Relaxed surfaces of Ta6S (P-1)

Miller indices refer to the conventional cell with roughly a = 5.2 Å, b = 7.5 Å, c = 7.5 Å, alpha = 113.8°, beta = 98.4°, gamma = 109.2°. A slab's termination, or an adsorbate's site, needn't be the most stable one. Unless it was free, the lattice is the bulk crystal's, which may come from another functional.

A (001) slab with H added as an adsorbate (1 H, 8 S and 48 Ta atoms), relaxed in r2SCAN with the first 28 atoms held:
57
Lattice="2.7851 7.1345 0 -10.4927 0 0 0 0 26.8606" pbc="T T F"
S -3.465 7.094 6.069
S 1.781 7.094 6.069
Ta -4.856 3.503 6.501
Ta 0.391 3.503 6.501
Ta -7.467 5.077 6.94
Ta -2.22 5.077 6.94
Ta -7.507 1.955 6.954
Ta -2.26 1.955 6.954
Ta -4.867 1.004 7.939
Ta 0.38 1.004 7.939
Ta -4.857 6.036 7.942
Ta 0.389 6.036 7.942
Ta -8.783 3.49 8.957
Ta -6.176 3.537 8.974
Ta -3.536 3.49 8.957
Ta -0.93 3.537 8.974
Ta -7.511 6.068 9.747
Ta -2.265 6.068 9.747
Ta -7.498 0.979 9.832
Ta -2.251 0.979 9.832
Ta -4.933 1.937 10.941
Ta 0.313 1.937 10.941
Ta -4.766 5.114 10.854
Ta 0.481 5.114 10.854
Ta -7.493 3.64 11.603
Ta -2.246 3.64 11.603
S -6.114 7.019 11.603
S -0.868 7.019 11.603
S -4.56 3.546 12.756
S 0.685 3.545 12.761
Ta -3.181 6.928 12.756
Ta 2.074 6.927 12.767
Ta -8.524 1.495 13.42
Ta -3.279 1.49 13.419
Ta -0.662 5.449 13.506
Ta -5.908 5.454 13.509
Ta -0.708 2.446 14.541
Ta -5.965 2.454 14.526
Ta -8.406 4.505 14.613
Ta -3.163 4.492 14.609
Ta -4.49 7.031 15.374
Ta 0.751 7.024 15.373
Ta -7.125 7.074 15.435
Ta -1.892 7.074 15.405
Ta -8.57 2.445 16.43
Ta -3.357 2.421 16.421
Ta -5.802 4.536 16.417
Ta -0.568 4.517 16.434
Ta -5.974 1.474 17.433
Ta -0.705 1.474 17.401
Ta -3.21 5.496 17.427
Ta 2.009 5.502 17.432
Ta -0.57 7.048 17.85
Ta -5.688 7.077 17.87
S -7.193 3.509 18.298
S -1.986 3.47 18.293
H 1.32 7.056 18.631

A (001) slab with H added as an adsorbate (1 H, 8 S and 48 Ta atoms), relaxed in r2SCAN with the first 28 atoms held:
57
Lattice="2.7851 7.1345 0 -10.4927 0 0 0 0 26.8606" pbc="T T F"
S -3.465 7.094 6.069
S 1.781 7.094 6.069
Ta -4.856 3.503 6.501
Ta 0.391 3.503 6.501
Ta -7.467 5.077 6.94
Ta -2.22 5.077 6.94
Ta -7.507 1.955 6.954
Ta -2.26 1.955 6.954
Ta -4.867 1.004 7.939
Ta 0.38 1.004 7.939
Ta -4.857 6.036 7.942
Ta 0.389 6.036 7.942
Ta -8.783 3.49 8.957
Ta -6.176 3.537 8.974
Ta -3.536 3.49 8.957
Ta -0.93 3.537 8.974
Ta -7.511 6.068 9.747
Ta -2.265 6.068 9.747
Ta -7.498 0.979 9.832
Ta -2.251 0.979 9.832
Ta -4.933 1.937 10.941
Ta 0.313 1.937 10.941
Ta -4.766 5.114 10.854
Ta 0.481 5.114 10.854
Ta -7.493 3.64 11.603
Ta -2.246 3.64 11.603
S -6.114 7.019 11.603
S -0.868 7.019 11.603
S -4.561 3.544 12.762
S 0.688 3.546 12.757
Ta -3.18 6.928 12.768
Ta 2.073 6.924 12.754
Ta -8.526 1.49 13.425
Ta -3.28 1.497 13.42
Ta -5.906 5.451 13.51
Ta -0.665 5.451 13.506
Ta -5.972 2.45 14.532
Ta -0.718 2.457 14.524
Ta -8.406 4.495 14.612
Ta -3.168 4.503 14.62
Ta -4.505 7.028 15.414
Ta 0.751 7.03 15.383
Ta -7.143 7.075 15.394
Ta -1.89 7.086 15.392
Ta -8.605 2.418 16.421
Ta -3.344 2.439 16.438
Ta -5.836 4.512 16.431
Ta -0.559 4.538 16.42
Ta -5.927 1.461 17.419
Ta -0.707 1.467 17.419
Ta -3.209 5.496 17.42
Ta 2.058 5.497 17.446
Ta -5.931 7.048 17.875
Ta -0.561 7.076 17.855
S -7.226 3.441 18.299
S -1.938 3.476 18.292
H -2.449 7.068 18.641

A (001) slab with OH added as an adsorbate (1 H, 1 O, 8 S and 48 Ta atoms), relaxed in r2SCAN with the first 28 atoms held:
58
Lattice="2.7851 7.1345 0 -10.4927 0 0 0 0 26.8606" pbc="T T F"
S -3.465 7.094 6.069
S 1.781 7.094 6.069
Ta -4.856 3.503 6.501
Ta 0.391 3.503 6.501
Ta -7.467 5.077 6.94
Ta -2.22 5.077 6.94
Ta -7.507 1.955 6.954
Ta -2.26 1.955 6.954
Ta -4.867 1.004 7.939
Ta 0.38 1.004 7.939
Ta -4.857 6.036 7.942
Ta 0.389 6.036 7.942
Ta -8.783 3.49 8.957
Ta -6.176 3.537 8.974
Ta -3.536 3.49 8.957
Ta -0.93 3.537 8.974
Ta -7.511 6.068 9.747
Ta -2.265 6.068 9.747
Ta -7.498 0.979 9.832
Ta -2.251 0.979 9.832
Ta -4.933 1.937 10.941
Ta 0.313 1.937 10.941
Ta -4.766 5.114 10.854
Ta 0.481 5.114 10.854
Ta -7.493 3.64 11.603
Ta -2.246 3.64 11.603
S -6.114 7.019 11.603
S -0.868 7.019 11.603
S -4.559 3.545 12.763
S 0.69 3.545 12.754
Ta -3.184 6.933 12.77
Ta 2.074 6.919 12.755
Ta -8.527 1.486 13.427
Ta -3.276 1.499 13.413
Ta -0.666 5.448 13.502
Ta -5.902 5.454 13.512
Ta -0.715 2.449 14.515
Ta -5.966 2.454 14.543
Ta -8.402 4.49 14.608
Ta -3.172 4.514 14.628
Ta -4.506 7.036 15.43
Ta 0.75 7.023 15.376
Ta -7.147 7.07 15.392
Ta -1.881 7.088 15.4
Ta -8.612 2.422 16.42
Ta -3.328 2.453 16.43
Ta -5.828 4.506 16.44
Ta -0.559 4.53 16.413
Ta -5.897 1.505 17.388
Ta -0.73 1.454 17.423
Ta -3.189 5.466 17.402
Ta 2.043 5.49 17.448
Ta -5.997 7.058 17.857
Ta -0.537 7.052 17.851
S -7.233 3.438 18.307
S -1.928 3.472 18.315
O -2.461 7.081 18.912
H -2.625 7.095 19.863

A (001) slab with OH added as an adsorbate (1 H, 1 O, 8 S and 48 Ta atoms), relaxed in r2SCAN with the first 28 atoms held:
58
Lattice="2.7851 7.1345 0 -10.4927 0 0 0 0 26.8606" pbc="T T F"
S -3.465 7.094 6.069
S 1.781 7.094 6.069
Ta -4.856 3.503 6.501
Ta 0.391 3.503 6.501
Ta -7.467 5.077 6.94
Ta -2.22 5.077 6.94
Ta -7.507 1.955 6.954
Ta -2.26 1.955 6.954
Ta -4.867 1.004 7.939
Ta 0.38 1.004 7.939
Ta -4.857 6.036 7.942
Ta 0.389 6.036 7.942
Ta -8.783 3.49 8.957
Ta -6.176 3.537 8.974
Ta -3.536 3.49 8.957
Ta -0.93 3.537 8.974
Ta -7.511 6.068 9.747
Ta -2.265 6.068 9.747
Ta -7.498 0.979 9.832
Ta -2.251 0.979 9.832
Ta -4.933 1.937 10.941
Ta 0.313 1.937 10.941
Ta -4.766 5.114 10.854
Ta 0.481 5.114 10.854
Ta -7.493 3.64 11.603
Ta -2.246 3.64 11.603
S -6.114 7.019 11.603
S -0.868 7.019 11.603
S -4.564 3.545 12.754
S 0.685 3.541 12.763
Ta -3.181 6.93 12.752
Ta 2.074 6.929 12.773
Ta -8.525 1.494 13.421
Ta -3.275 1.492 13.413
Ta -0.661 5.448 13.501
Ta -5.91 5.455 13.512
Ta -0.708 2.44 14.546
Ta -5.965 2.46 14.528
Ta -8.408 4.499 14.62
Ta -3.162 4.502 14.6
Ta -4.481 7.039 15.369
Ta 0.747 7.021 15.381
Ta -7.122 7.072 15.449
Ta -1.886 7.082 15.397
Ta -3.352 2.432 16.412
Ta -8.573 2.454 16.439
Ta -5.789 4.535 16.42
Ta -0.581 4.505 16.426
Ta -5.948 1.478 17.438
Ta -0.723 1.505 17.385
Ta -3.186 5.511 17.431
Ta 1.987 5.469 17.403
Ta -5.62 7.076 17.844
Ta -0.587 7.07 17.85
S -7.182 3.511 18.302
S -1.992 3.481 18.317
O 1.337 7.037 18.913
H 1.486 7.036 19.866

A (001) slab (8 S and 48 Ta atoms), relaxed in r2SCAN with the first 28 atoms held:
56
Lattice="2.7851 7.1345 0 -10.4927 0 0 0 0 26.8606" pbc="T T F"
S -3.465 7.094 6.069
S 1.781 7.094 6.069
Ta -4.856 3.503 6.501
Ta 0.391 3.503 6.501
Ta -7.467 5.077 6.94
Ta -2.22 5.077 6.94
Ta -7.507 1.955 6.954
Ta -2.26 1.955 6.954
Ta -4.867 1.004 7.939
Ta 0.38 1.004 7.939
Ta -4.857 6.036 7.942
Ta 0.389 6.036 7.942
Ta -8.783 3.49 8.957
Ta -6.176 3.537 8.974
Ta -3.536 3.49 8.957
Ta -0.93 3.537 8.974
Ta -7.511 6.068 9.747
Ta -2.265 6.068 9.747
Ta -7.498 0.979 9.832
Ta -2.251 0.979 9.832
Ta -4.933 1.937 10.941
Ta 0.313 1.937 10.941
Ta -4.766 5.114 10.854
Ta 0.481 5.114 10.854
Ta -7.493 3.64 11.603
Ta -2.246 3.64 11.603
S -6.114 7.019 11.603
S -0.868 7.019 11.603
S -4.554 3.545 12.758
S 0.694 3.545 12.761
Ta -3.172 6.923 12.759
Ta 2.073 6.924 12.761
Ta -8.518 1.492 13.419
Ta -3.271 1.492 13.42
Ta -5.902 5.45 13.508
Ta -0.652 5.452 13.509
Ta -0.705 2.448 14.535
Ta -5.955 2.451 14.528
Ta -8.402 4.499 14.62
Ta -3.151 4.496 14.613
Ta -4.484 7.027 15.383
Ta 0.759 7.027 15.39
Ta -7.124 7.075 15.41
Ta -1.881 7.075 15.404
Ta -8.573 2.424 16.429
Ta -3.34 2.422 16.423
Ta -5.798 4.529 16.421
Ta -0.562 4.528 16.427
Ta -5.943 1.473 17.416
Ta -0.692 1.473 17.407
Ta -3.192 5.49 17.427
Ta 2.049 5.487 17.419
Ta -5.789 7.063 17.862
Ta -0.57 7.058 17.864
S -7.191 3.481 18.295
S -1.957 3.463 18.294

A (001) slab with N added as an adsorbate (1 N, 4 S and 24 Ta atoms), relaxed in RPBE with the first 20 atoms held:
29
Lattice="5.3173 0 0 -2.5037 7.1791 0 0 0 26.9618" pbc="T T F"
S 1.822 7.134 6.058
Ta 0.415 3.521 6.509
Ta 3.046 1.958 6.971
Ta 3.089 5.11 6.956
Ta 0.407 1.006 7.95
Ta 0.413 6.074 7.955
Ta 1.754 3.508 8.975
Ta -0.921 3.554 8.995
Ta 3.039 6.099 9.772
Ta 3.06 0.986 9.869
Ta 0.507 5.145 10.887
Ta 0.346 1.948 10.981
Ta 3.064 3.667 11.639
S -0.87 7.05 11.648
S 0.753 3.568 12.814
Ta 2.137 6.951 12.823
Ta 2.041 1.491 13.481
Ta -0.623 5.473 13.575
Ta -0.673 2.453 14.593
Ta 2.161 4.519 14.69
Ta -1.874 7.115 15.448
Ta 0.806 7.064 15.501
Ta 1.928 2.442 16.515
Ta -0.565 4.525 16.513
Ta 4.663 1.441 17.593
Ta 2.14 5.539 17.579
Ta -0.631 7.085 17.961
S 3.363 3.445 18.387
N -2.468 7.121 18.769

A (001) slab (4 S and 24 Ta atoms), relaxed in r2SCAN+rVV10:
28
Lattice="5.2259 0 0 -2.4482 7.1214 0 0 0 26.8305" pbc="T T F"
S 1.768 7.079 7.312
Ta 0.379 3.498 7.741
Ta 2.967 1.953 8.196
Ta 3.007 5.067 8.184
Ta 0.369 1.002 9.185
Ta 0.38 6.027 9.186
Ta -0.935 3.532 10.218
Ta 1.694 3.483 10.2
Ta 2.964 6.058 10.99
Ta 2.976 0.975 11.074
Ta 0.471 5.106 12.093
Ta 0.3 1.933 12.178
Ta 2.982 3.629 12.846
S -0.87 7.01 12.842
S 0.659 3.539 13.989
Ta 2.033 6.92 13.984
Ta 1.937 1.494 14.653
Ta -0.683 5.443 14.738
Ta -0.739 2.452 15.757
Ta 2.051 4.491 15.84
Ta 0.724 7.017 16.612
Ta -1.906 7.066 16.63
Ta 1.868 2.425 17.646
Ta -0.592 4.522 17.645
Ta 4.495 1.474 18.635
Ta 2.008 5.482 18.646
Ta -0.59 7.051 19.09
S 3.246 3.47 19.519

A (010) slab (4 S and 24 Ta atoms), relaxed in r2SCAN+rVV10:
28
Lattice="5.2259 0 0 1.1062 7.448 0 0 0 26.4286" pbc="T T F"
Ta 1.357 2.916 7.7
Ta 4.097 4.325 7.826
S 3.84 6.802 8.008
Ta 4.072 1.476 8.515
Ta 1.45 5.661 8.774
Ta 1.38 0.916 9.716
Ta 2.76 3.478 10.12
Ta 5.371 3.455 10.196
Ta 4.146 5.989 10.412
Ta 4.064 1.186 11.513
Ta 1.478 5.548 11.815
S 1.805 0.115 11.97
Ta 1.548 2.523 12.423
Ta 4.028 3.916 12.744
Ta 4.305 6.425 13.684
Ta 0.453 0.37 14.006
S 5.422 2.778 14.458
Ta 1.629 4.793 14.613
Ta 3.163 1.707 14.916
Ta 4.187 4.352 16.017
Ta 2.962 6.887 16.233
Ta 5.573 6.864 16.309
Ta 0.621 1.977 16.713
Ta 1.657 4.68 17.654
Ta 3.155 1.418 17.914
S 4.493 3.539 18.421
Ta 4.236 6.016 18.603
Ta 1.75 7.426 18.729

A (01-1) slab (4 S and 24 Ta atoms), relaxed in r2SCAN+rVV10:
28
Lattice="5.2259 0 0 -1.6715 7.4054 0 0 0 26.5474" pbc="T T F"
Ta 2.317 4.436 7.735
Ta -0.19 3.082 7.897
S 0.206 0.67 8.03
Ta -0.209 5.937 8.469
Ta 2.353 1.746 8.95
Ta 2.322 6.521 9.615
Ta 3.711 4.04 10.202
Ta 1.094 4.04 10.259
Ta -0.104 1.576 10.505
Ta -0.187 6.454 11.279
Ta 2.408 2.025 11.937
S 2.134 7.394 11.897
Ta 2.483 5.07 12.508
Ta -0.204 3.672 12.859
Ta -0.032 0.994 13.689
Ta 0.836 7.001 14.039
Ta 2.583 2.641 14.61
S 1.185 4.678 14.65
Ta 3.506 5.618 15.268
Ta -0.132 3.09 16.043
Ta 1.279 0.627 16.345
Ta 3.896 0.627 16.288
Ta 0.997 5.55 16.933
Ta 2.637 2.92 17.598
Ta 3.528 6.135 18.078
S -0.442 3.997 18.518
Ta -0.046 1.584 18.65
Ta 2.673 0.23 18.812

A (110) slab (16 S and 96 Ta atoms), relaxed in r2SCAN+rVV10:
112
Lattice="10.4693 0 0 -3.2828 14.6972 0 0 0 27.5106" pbc="T T F"
Ta 10.196 0.042 7.537
Ta 4.78 1.053 8.114
Ta 3.005 8.397 8.078
Ta 7.965 1.342 8.218
Ta 6.443 8.632 8.295
S 8.21 3.832 8.435
S 6.459 11.075 8.371
Ta -0.03 2.637 8.471
Ta -1.656 10.128 8.523
Ta 2.94 3.315 8.674
Ta 1.202 10.602 8.657
Ta 1.902 0.665 8.927
Ta 0.106 7.995 8.906
Ta 5.241 13.173 8.92
S 4.459 5.29 8.958
Ta 6.891 5.899 8.962
S 2.766 12.594 8.991
Ta 5.849 3.189 9.388
Ta 4.163 10.474 9.358
Ta -2.491 12.772 9.621
Ta 2.205 6.195 9.652
Ta 0.529 13.488 9.683
Ta -0.669 5.253 9.839
Ta 4.839 7.6 10.208
Ta 6.504 0.227 10.253
Ta 9.791 0.492 10.403
Ta 8.164 7.859 10.388
Ta 3.834 1.553 10.621
Ta 2.131 8.912 10.618
Ta 8.43 2.824 10.9
Ta 6.787 10.198 10.875
Ta 1.174 2.871 10.993
Ta -0.499 10.254 11.028
Ta 3.826 4.388 11.39
Ta 2.189 11.733 11.398
S 1.425 5.227 11.689
Ta 6.833 5.224 11.653
Ta 5.18 12.562 11.656
Ta 1.892 0.022 11.793
Ta 0.245 7.395 11.807
S -0.17 12.58 11.774
Ta 4.103 9.81 12.138
Ta 5.759 2.467 12.159
Ta 3.078 7.043 12.647
Ta -2.472 12.176 12.598
Ta -0.815 4.81 12.651
S 8.455 6.966 12.686
S 6.816 14.322 12.689
Ta 1.48 14.375 12.678
Ta 7.757 0.561 12.812
Ta 6.101 7.899 12.791
Ta -0.103 1.981 13.389
Ta 3.072 2.118 13.417
Ta -1.752 9.318 13.403
Ta 1.421 9.447 13.472
Ta 6.023 10.636 13.739
Ta 7.658 3.281 13.771
Ta 1.791 4.471 14.039
Ta 4.963 4.6 14.107
Ta 0.139 11.8 14.094
Ta 3.315 11.937 14.122
Ta 7.58 6.019 14.719
Ta 5.924 13.357 14.698
S 5.226 6.951 14.825
Ta -1.551 14.24 14.832
S 3.582 14.293 14.821
Ta 5.684 1.742 14.913
Ta 0.134 6.875 14.864
Ta 4.027 9.108 14.86
Ta -0.891 4.108 15.372
Ta -2.547 11.451 15.351
S 3.381 1.337 15.736
Ta 2.966 6.523 15.704
Ta 1.319 13.896 15.718
S 1.787 8.69 15.821
Ta 8.501 1.356 15.854
Ta 6.848 8.694 15.858
Ta 1.023 2.185 16.113
Ta -0.615 9.53 16.12
Ta 3.711 3.663 16.482
Ta 2.038 11.047 16.518
Ta 6.894 3.72 16.636
Ta 5.251 11.094 16.61
Ta 1.081 5.005 16.892
Ta -0.622 12.365 16.89
Ta 5.517 6.059 17.122
Ta 3.89 13.425 17.107
Ta 8.842 6.318 17.303
Ta 7.177 13.69 17.258
Ta 3.88 8.665 17.671
Ta 2.683 0.429 17.828
Ta 5.702 1.146 17.89
Ta 1.007 7.723 17.859
Ta 7.832 10.728 18.123
Ta 9.518 3.444 18.152
S 0.446 1.323 18.52
Ta 6.79 8.019 18.548
Ta 8.44 0.745 18.591
Ta 3.106 5.923 18.605
S -1.247 8.627 18.553
Ta 1.309 13.252 18.583
Ta 0.272 10.602 18.836
Ta 2.01 3.316 18.854
Ta 4.868 3.79 18.987
Ta 3.241 11.281 19.04
S 7.222 2.843 19.14
S 5.471 10.086 19.075
Ta 7.238 5.285 19.216
Ta 5.716 12.576 19.293
Ta 0.206 5.521 19.433
Ta -1.568 12.865 19.397
Ta 3.485 13.876 19.974

A (10-1) slab (6 S and 36 Ta atoms), relaxed in r2SCAN+rVV10 with the first 16 atoms held:
42
Lattice="7.5305 0 0 2.7819 7.0636 0 0 0 28.3786" pbc="T T F"
Ta 3.944 0.379 11.809
Ta 7.813 3.51 12.01
Ta 3.094 4.969 12.587
S 4.484 6.964 12.699
Ta 4.982 2.859 12.757
S 8.262 5.816 12.815
Ta 6.871 0.749 12.926
Ta 2.151 2.207 13.503
Ta 6.02 5.338 13.704
Ta 4.432 0.854 14.889
Ta 6.947 2.752 15.037
Ta 4.133 3.811 15.036
Ta 8.849 4.871 15.036
Ta 3.833 6.769 15.184
Ta 2.245 2.285 16.369
Ta 6.114 5.415 16.57
S 2.465 3.741 7.683
Ta 1.87 1.39 7.912
S 6.016 4.976 7.961
Ta 6.738 0.674 8.185
Ta 4.783 2.823 8.182
Ta 3.649 5.626 8.802
Ta 3.864 0.099 9.037
Ta 7.764 3.41 8.995
Ta 5.897 1.866 10.441
Ta 3.015 2.984 10.399
Ta 8.873 6.013 10.405
Ta 1.116 0.849 10.514
Ta 5.625 4.78 10.594
S 7.566 1.691 17.21
Ta 8.897 6.825 17.19
Ta 5.191 2.65 17.39
Ta 3.287 4.792 17.363
S 3.755 0.682 17.46
Ta 8.027 4.053 17.949
Ta 1.532 0.129 18.443
Ta 2.72 2.801 19.359
Ta 5.392 4.425 19.454
Ta 7.222 6.492 19.459
Ta 6.847 1.826 19.571
Ta 2.316 5.648 19.769
Ta 7.942 4.039 20.756

A (-221) slab (10 S and 60 Ta atoms), relaxed in r2SCAN+rVV10:
70
Lattice="7.644 0 0 2.0217 14.1195 0 0 0 25.5226" pbc="T T F"
S 2.536 3.121 6.849
Ta 1.983 8.07 7.953
S 5.32 11.184 8.013
Ta 7.394 0.052 8.134
Ta 4.945 3.774 8.07
Ta 4.727 6.866 8.206
Ta 6.899 9.296 8.239
Ta 2.639 5.14 8.269
Ta 3.026 1.307 8.491
Ta 9.005 11.173 8.488
Ta 6.756 13.144 8.547
Ta 8.021 3.259 8.705
Ta 7.682 6.52 9.01
Ta 3.822 9.579 9.161
Ta 3.879 12.71 9.342
Ta 5.703 1.795 9.822
Ta 0.927 1.036 10.365
S 1.416 5.014 10.382
Ta 5.198 5.065 10.444
Ta 5.754 8.019 10.42
Ta 3.019 3.145 10.496
Ta 8.625 9.016 10.523
Ta 8.634 13.083 10.528
Ta 2.948 7.019 10.625
Ta 6.279 10.984 10.557
S 2.518 11.129 10.709
Ta 3.732 0.192 11.096
Ta 7.603 3.459 11.48
Ta 7.735 6.447 11.945
Ta 3.907 9.658 12.127
Ta 3.417 12.976 12.444
S 7.316 13.011 12.622
Ta 8.689 10.995 12.696
Ta 6.717 0.916 12.753
Ta 1.899 1.872 12.761
Ta 4.725 2.827 12.769
Ta 4.775 6.868 12.826
Ta 6.732 8.931 12.761
S 6.148 4.852 12.9
Ta 2.403 4.886 13.079
Ta 1.912 8.205 13.395
Ta 5.729 11.415 13.577
Ta 3.839 0.284 14.043
Ta 7.71 3.551 14.427
S 3.302 6.734 14.814
Ta 2.871 10.844 14.898
Ta 0.779 0.598 15.027
Ta 4.83 4.78 14.994
Ta 7.185 6.879 14.965
Ta 4.839 8.846 15
Ta 7.709 9.843 15.103
S 4.404 12.848 15.141
Ta 8.266 12.797 15.078
Ta 2.871 2.707 15.158
Ta 5.739 1.948 15.7
Ta 1.941 5.153 16.181
Ta 1.997 8.283 16.362
Ta 5.782 11.342 16.513
Ta 3.421 0.484 16.817
Ta 0.772 2.436 17.031
Ta 6.707 4.719 16.976
Ta 4.459 6.689 17.035
Ta 6.565 8.566 17.283
Ta 8.736 10.997 17.316
Ta 3.18 12.723 17.253
Ta 4.048 3.691 17.389
S 8.144 6.679 17.509
Ta 8.519 14.089 17.453
Ta 3.837 9.793 17.569
S 1.262 0.622 18.674

A (100) slab (6 S and 36 Ta atoms), relaxed in r2SCAN+rVV10 with the first 16 atoms held:
42
Lattice="7.5297 0 0 3.05 6.8852 0 0 0 28.5681" pbc="T T F"
Ta 8.691 4.338 11.761
Ta 4.128 2.145 12.128
S 10.091 6.302 12.493
Ta 1.856 0.058 12.817
Ta 7.082 1.85 12.843
Ta 5.994 4.397 12.83
S 1.898 2.491 13.166
Ta 7.86 6.648 13.531
Ta 3.297 4.455 13.898
Ta 8.052 3.813 14.9
Ta 5.362 2.509 15.041
Ta 5.61 5.496 15.169
Ta 2.809 1.597 15.297
Ta 7.648 0.293 15.438
Ta 7.923 6.537 16.44
Ta 3.36 4.343 16.807
S 3.347 4.065 7.512
Ta 8.108 6.778 7.877
Ta 6.885 2.013 8.062
Ta 5.727 4.628 8.154
S 2.682 0.395 8.283
Ta 3.44 6.381 8.464
Ta 8.735 4.381 8.945
Ta 4.108 2.278 9.138
Ta 1.301 1.608 10.198
Ta 6.113 0.34 10.433
Ta 6.385 3.261 10.434
Ta 6.574 6.256 10.534
Ta 3.952 4.984 10.801
S 6.28 1.571 17.237
Ta 6.293 4.055 17.443
Ta 1.095 2.236 17.497
Ta 5.191 6.612 17.56
S 8.624 4.701 17.848
Ta 3.999 1.945 18.148
Ta 10.072 6.588 18.674
Ta 7.206 6.169 19.511
Ta 4.689 4.553 19.641
Ta 6.572 2.372 19.71
Ta 2.135 3.614 19.767
Ta 1.807 0.869 20.013
Ta 4.108 1.987 20.924

A (110) slab (8 S and 48 Ta atoms), relaxed in r2SCAN+rVV10 with the first 22 atoms held:
56
Lattice="7.5297 0 0 2.2822 10.2175 0 0 0 27.1878" pbc="T T F"
Ta 4.065 4.637 11.526
Ta 3.936 7.764 11.648
Ta 7.85 1.838 11.78
S 2.666 2.557 11.774
Ta 6.378 6.145 12.179
Ta 2.624 0.234 12.578
S 2.561 9.732 12.584
Ta 1.29 4.525 12.71
Ta 8.691 7.652 12.832
Ta 5.578 0.298 13.348
Ta 6.13 3.431 13.432
Ta 5.994 8.193 13.755
Ta 3.576 2.738 14.078
Ta 4.128 5.87 14.163
Ta 3.297 8.734 14.679
Ta 0.886 1.643 14.8
Ta 7.082 5.935 14.933
S 1.898 6.653 14.927
Ta 3.328 0.024 15.332
S 7.041 3.611 15.736
Ta 1.856 4.33 15.73
Ta 8.052 8.622 15.863
Ta 9.659 9.965 7.509
Ta 7.52 4.862 8.111
Ta 7.958 8.014 8.179
S 5.617 8.727 8.37
Ta 4.87 0.512 8.48
Ta 4.889 3.552 8.696
Ta 7.219 1.982 8.917
Ta 3.29 7.981 8.896
S 3.333 5.464 9.091
Ta 5.681 6.35 9.402
Ta 1.972 0.346 9.587
Ta 1.964 3.459 9.692
Ta 8.697 6.38 10.26
Ta 9.115 9.629 10.366
Ta 6.8 4.058 10.63
Ta 6.555 8.815 10.863
Ta 4.909 1.744 10.997
Ta 5.653 1.476 16.088
Ta 4.8 4.399 16.505
Ta 5.393 7.558 16.623
Ta 2.909 2.126 16.886
Ta 2.84 6.72 17.181
Ta 3.305 10.018 17.283
Ta 7.492 5.73 17.74
Ta 7.761 2.699 17.832
Ta 6.297 10.008 18.125
S 6.383 0.708 18.512
Ta 2.455 4.289 18.616
Ta 8.705 8.416 18.561
Ta 4.782 2.655 18.84
Ta 4.908 5.554 19.017
S 6.413 7.598 19.114
Ta 4.005 8.236 19.188
Ta 2.214 1.361 19.4

A (1-32) slab (10 S and 60 Ta atoms), relaxed in r2SCAN+rVV10 with the first 24 atoms held:
70
Lattice="7.5917 0 0 1.3804 13.6804 0 0 0 25.9056" pbc="T T F"
Ta 0 0 11.449
Ta 6.396 4.569 12.121
S 3.062 2.348 12.249
Ta 1.835 6.683 12.424
Ta 7.48 9.28 12.42
Ta 4.75 7.601 12.548
Ta 4.643 10.467 12.571
Ta 1.956 11.415 12.617
Ta 5.373 1.549 12.687
Ta 6.86 12.363 12.663
Ta 0.696 2.466 12.81
Ta 4.023 13.55 12.814
S 7.06 6.801 12.985
Ta 3.727 4.58 13.114
Ta 2.531 9.149 13.785
Ta 7.546 0.038 14.456
S 5.593 11.497 14.584
Ta 2.986 2.152 14.76
Ta 1.039 4.749 14.756
Ta 5.9 3.069 14.883
Ta 5.794 5.935 14.907
Ta 3.106 6.884 14.953
Ta 8.01 7.832 14.998
Ta 7.904 10.698 15.022
S 3.31 2.369 6.681
S 8.348 11.198 7.496
Ta 2.934 0.085 7.925
Ta 3.706 4.686 7.889
Ta 5.884 6.963 7.864
Ta 0.993 5.821 7.961
Ta 5.337 2.06 8.061
Ta 1.314 2.778 8.128
Ta 3.315 7.756 8.067
Ta 3.108 10.544 8.156
Ta 5.947 11.464 8.247
Ta 8.16 8.839 8.629
Ta 1.511 13.545 8.594
Ta 6.407 4.585 9.008
Ta 5.31 9.11 9.748
S 1.84 6.985 9.903
Ta 4.938 0.076 10.028
Ta 8.301 11.21 10.121
Ta 2.14 1.304 10.24
Ta 6.998 2.296 10.249
Ta 4.286 3.265 10.291
Ta 4.18 6.168 10.312
Ta 3.586 12.064 10.253
Ta 1.486 4.449 10.406
Ta 7.063 6.909 10.496
S 5.945 11.299 10.686
Ta 2.655 9.131 10.81
Ta 3.213 11.602 15.139
Ta 5.161 9.023 15.226
Ta 4.859 0.068 15.407
S 0.635 2.234 15.356
Ta 3.676 4.588 16.187
Ta 2.197 0.273 16.747
Ta 2.43 9.232 16.683
Ta 5.489 11.332 17.041
Ta 8.393 12.279 17.119
Ta 6.844 1.396 17.203
Ta 1.32 6.454 17.171
Ta 4.658 7.09 17.24
Ta 1.486 3.424 17.275
Ta 6.467 4.576 17.288
Ta 7.169 8.951 17.279
Ta 4.204 2.246 17.366
S 3.096 11.504 17.754
Ta 6.219 13.534 18.317
S 6.798 6.767 18.552
